Crystal record: Rb2AuAs (Cmcm)

This crystal was built from Cs2AuAs (Cmcm; itself a constructed crystal) by replacing Cs by Rb.

We optimised the atoms and lattice with plane-wave r2SCAN in our DFT code, keeping the symmetry. We then ran G0W0@HSE06 (VASP) on the result. For comparison we relaxed it with PBEsol (our DFT code) and the machine-learned potential PET-OMAD-S+D3(BJ).

Computing times, on virtual CPUs of a shared AMD EPYC server
Method | k-points | One run
r2SCAN (our DFT code) | 4×4×4 | 45 s on 1 CPU
PBEsol (our DFT code) | 4×4×4 | 26 s on 1 CPU
r2SCAN+rVV10 (our DFT code) | 4×4×4 | 22 s on 1 CPU
RS-DDH (VASP) | 2×2×2 | not given
HSE06 (our DFT code) | 3×3×3 | 50 s on 1 CPU
G0W0@HSE06 (VASP) | 2×2×2 | not given
evGW0@r2SCAN (VASP) | 2×2×2 | not given
PET-OMAD-S+D3(BJ) | n/a | under 1 s on 1 CPU
One run is the wall time to compute the 8-atom cell from scratch, at fixed geometry with those k-points, plus any analysis of its bands, orbitals and charges, which differs between methods. One run of RS-DDH (VASP) leaves out the run for its permittivity. Semilocal runs correct the energies, forces and stresses of HSE06 (our DFT code) for a coarse k-mesh, and a single run's time leaves them out.

The G0W0@HSE06 gap is rough, as its basis and k-mesh aren't fully converged.

The crystal is orthorhombic, Cmcm (No. 63), with a = 10.461 Å, b = 7.731 Å, c = 6.518 Å. Its sites are As 4c (0, 0.246, 3/4); Rb 8g (0.1703, 0.346, 1/4); Au 4a (0, 0, 0).

At 0 K, r2SCAN finds no imaginary vibration at the zone centre.

Band gap (eV): r2SCAN gives 1.26, G0W0@HSE06 gives 1.97, PBEsol gives 0.90
Formation energy (eV/atom): r2SCAN gives −0.607, PBEsol gives −0.458, PET-OMAD-S+D3(BJ) gives −0.454
Volume per atom (Å³): r2SCAN gives 32.95, PBEsol gives 31.81, PET-OMAD-S+D3(BJ) gives 28.99
Bulk modulus (GPa): PBEsol gives 20, PET-OMAD-S+D3(BJ) gives 25
Harmonic-mean electron mass (m_e): r2SCAN gives 0.383, PBEsol gives 0.324
Harmonic-mean hole mass (m_e): r2SCAN gives 1.47, PBEsol gives 1.22
Shear modulus (GPa): PBEsol gives 8, PET-OMAD-S+D3(BJ) gives 11

In r2SCAN the gap is direct. The self-consistent evGW0@r2SCAN in the program VASP gives a band gap of 1.90 eV. AK13 in the program VASP disagrees on the harmonic-mean hole mass, giving 2.43 m_e.